Relaxed surfaces of ScCo6Ti (Fm-3m)

Miller indices refer to the conventional cell with roughly a = 7.3 Å. A slab's termination, or an adsorbate's site, needn't be the most stable one. Unless it was free, the lattice is the bulk crystal's, which may come from another functional.

A (111) slab (18 Co, 3 Sc and 3 Ti atoms, net moment 20.9 μB), relaxed in r2SCAN with the first 8 atoms held:
24
Lattice="5.1643 0 0 -2.5822 4.4724 0 0 0 25.4416" pbc="T T F"
Ti 0 0 11.667
Co 2.582 0 11.667
Co -1.291 2.236 11.667
Co 1.291 2.236 11.667
Co 0 1.491 13.775
Sc 2.582 1.491 13.775
Co -1.291 3.727 13.775
Co 1.291 3.727 13.775
Ti 2.582 1.491 7.419
Co 0 1.432 7.499
Co -1.342 3.756 7.499
Co 1.342 3.756 7.499
Sc 0 2.982 9.543
Co 1.311 0.757 9.563
Co 3.853 0.757 9.563
Co 2.582 2.959 9.563
Co 1.228 0.709 15.918
Co 3.936 0.709 15.918
Ti 0 2.982 15.861
Co 2.582 3.055 15.918
Co 2.582 0.055 17.821
Co 1.339 2.209 17.821
Co 3.825 2.209 17.821
Sc 0 0 18.464

A (100) slab (36 Co, 6 Sc and 6 Ti atoms, net moment 43.3 μB), relaxed in r2SCAN with the first 16 atoms held:
48
Lattice="5.1643 0 0 0 10.3286 0 0 0 24.0293" pbc="T T F"
Co 1.291 1.291 11.102
Co 3.873 1.291 11.102
Co 1.291 3.873 11.102
Co 3.873 3.873 11.102
Co 1.291 6.455 11.102
Co 3.873 6.455 11.102
Co 1.291 9.038 11.102
Co 3.873 9.038 11.102
Ti 0 0 12.928
Co 2.582 0 12.928
Co 0 2.582 12.928
Sc 2.582 2.582 12.928
Ti 0 5.164 12.928
Co 2.582 5.164 12.928
Co 0 7.746 12.928
Sc 2.582 7.746 12.928
Co 1.825 6.45 7.322
Co 3.339 9.043 7.322
Co 2.078 0.759 7.397
Co 4.021 2.186 7.356
Co 1.143 2.979 7.356
Co 3.086 4.405 7.397
Co 4.233 6.847 7.393
Co 0.931 8.646 7.393
Sc 5.076 0.099 9.025
Sc 0.089 5.065 9.025
Ti 2.582 2.582 9.323
Ti 2.582 7.746 9.279
Co 0 7.746 9.371
Co 0 2.582 9.485
Co 2.634 5.198 9.479
Co 2.531 10.295 9.479
Co 1.265 1.265 14.784
Co 3.898 1.265 14.784
Co 1.266 3.899 14.784
Co 3.899 3.899 14.784
Co 1.265 6.433 14.784
Co 3.899 6.434 14.786
Co 1.265 9.059 14.786
Co 3.899 9.06 14.784
Co 2.582 -0.001 16.327
Co 0 2.582 16.331
Co 2.582 5.165 16.327
Co 0 7.746 16.34
Ti 2.582 2.582 16.647
Ti 2.582 7.746 16.652
Sc 0 -0.001 16.947
Sc 0 5.165 16.947

A (211) slab (42 Co, 7 Sc and 7 Ti atoms, net moment 51.2 μB), relaxed in r2SCAN:
56
Lattice="5.1643 0 0 0 12.6499 0 0 0 25.3357" pbc="T T F"
Co 5.16 5.875 7.352
Co 2.578 0.694 7.619
Sc 2.578 4.572 8.029
Co 1.424 7.371 8.342
Co 3.73 7.372 8.343
Co 5.16 3.941 8.514
Ti 2.577 10.015 8.536
Co 1.317 2.117 8.834
Co 3.839 2.117 8.834
Sc 5.16 12.406 9.14
Co 5.16 8.991 9.222
Co 2.578 12.433 9.611
Ti 5.16 6.182 9.985
Co 2.578 6.002 10.124
Co 1.316 4.066 10.486
Co 3.839 4.066 10.486
Co 1.284 10.542 10.461
Co 3.872 10.542 10.46
Co 5.16 1.93 10.989
Ti 2.578 1.973 11.03
Sc 2.577 8.352 10.988
Co 5.16 8.345 11.467
Co 1.298 12.58 11.782
Co 3.859 12.58 11.782
Co 1.285 6.353 12.156
Co 3.871 6.353 12.156
Co 2.578 4.217 12.668
Sc 5.16 4.217 12.668
Co 2.578 10.542 12.668
Ti 5.161 10.542 12.668
Co 1.285 2.08 13.18
Co 3.871 2.08 13.18
Co 1.298 8.503 13.554
Co 3.859 8.503 13.554
Co 5.16 0.088 13.869
Sc 2.577 0.082 14.348
Ti 2.578 6.461 14.305
Co 5.16 6.503 14.347
Co 1.316 4.367 14.85
Co 3.839 4.367 14.85
Co 1.284 10.541 14.875
Co 3.872 10.541 14.875
Co 2.578 2.432 15.211
Ti 5.16 2.252 15.351
Co 2.578 8.65 15.725
Co 5.16 12.093 16.114
Sc 5.16 8.677 16.196
Co 1.317 6.316 16.502
Co 3.839 6.316 16.501
Co 5.16 4.492 16.822
Ti 2.577 11.068 16.8
Co 1.424 1.062 16.994
Co 3.73 1.062 16.993
Sc 2.578 3.861 17.306
Co 2.578 7.739 17.717
Co 5.16 2.558 17.984
